Relaxed crystal structures

Sr2CdTeO6 (P21/c), relaxed in r2SCAN:
{"group": "P2_1/c", "cell": {"a": 5.769, "b": 5.848, "c": 10.005, "beta": 125.3}, "sites": [["Sr", "4e", 0.2408, 0.0398, 0.7494], ["Cd", "2a", 0, 0, 0], ["Te", "2d", 0.5, 0, 0.5], ["O", "4e", 0.1926, 0.1902, 0.4613], ["O", "4e", 0.2684, 0.7319, 0.4542], ["O", "4e", 0.3511, 0.0255, 0.2711]]}

SrCd(CO3)2 (R-3), relaxed in r2SCAN:
{"group": "R-3", "cell": {"a": 5.071, "c": 17.331}, "sites": [["Sr", "3a", 0, 0, 0], ["Cd", "3b", 0, 0, 0.5], ["C", "6c", 0, 0, 0.2439], ["O", "18f", 0.2408, -0.024, 0.2452]]}

BaCd(CO3)2 (R-3), relaxed in r2SCAN:
{"group": "R-3", "cell": {"a": 5.174, "c": 17.963}, "sites": [["Ba", "3a", 0, 0, 0], ["Cd", "3b", 0, 0, 0.5], ["C", "6c", 0, 0, 0.2424], ["O", "18f", 0.2123, -0.0612, 0.2442]]}

MgCd(SeO3)2 (P21/c), relaxed in r2SCAN:
{"group": "P2_1/n", "cell": {"a": 5.139, "b": 6.117, "c": 7.924, "beta": 90.45}, "sites": [["Cd", "2b", 0.5, 0, 0], ["Mg", "2c", 0, 0.5, 0], ["Se", "4e", 0.9824, 0.0266, 0.2526], ["O", "4e", 0.308, 0.0815, 0.2683], ["O", "4e", 0.8821, 0.1918, 0.0884], ["O", "4e", 0.848, 0.1661, 0.4196]]}

BaCd(CO3)2 (P21/m), relaxed in r2SCAN:
{"group": "P2_1/m", "cell": {"a": 7.916, "b": 5.175, "c": 6.653, "beta": 107.09}, "sites": [["Ba", "2e", 0.1502, 0.25, 0.2914], ["Cd", "2e", 0.6196, 0.25, 0.189], ["C", "2e", 0.1113, 0.25, 0.7496], ["C", "2e", 0.6115, 0.25, 0.7517], ["O", "2e", 1.006, 0.25, 0.8619], ["O", "4f", 0.1597, 0.4649, 0.6837], ["O", "2e", 0.6278, 0.25, 0.5691], ["O", "4f", 0.6085, 0.4633, 0.855]]}

MgCd(CO3)2 (P-31c), relaxed in r2SCAN:
{"group": "P-31c", "cell": {"a": 4.768, "c": 10.556}, "sites": [["Mg", "2b", 0, 0, 0], ["Cd", "2c", "1/3", "2/3", 0.25], ["C", "4f", "2/3", "1/3", 0.1142], ["O", "12i", 0.9224, 0.3076, 0.1157]]}

CdZn(CO3)2 (R-3), relaxed in r2SCAN:
{"group": "R-3", "cell": {"a": 4.789, "c": 15.644}, "sites": [["Cd", "3a", 0, 0, 0], ["Zn", "3b", 0, 0, 0.5], ["C", "6c", 0, 0, 0.2445], ["O", "18f", 0.2559, -0.0236, 0.2453]]}
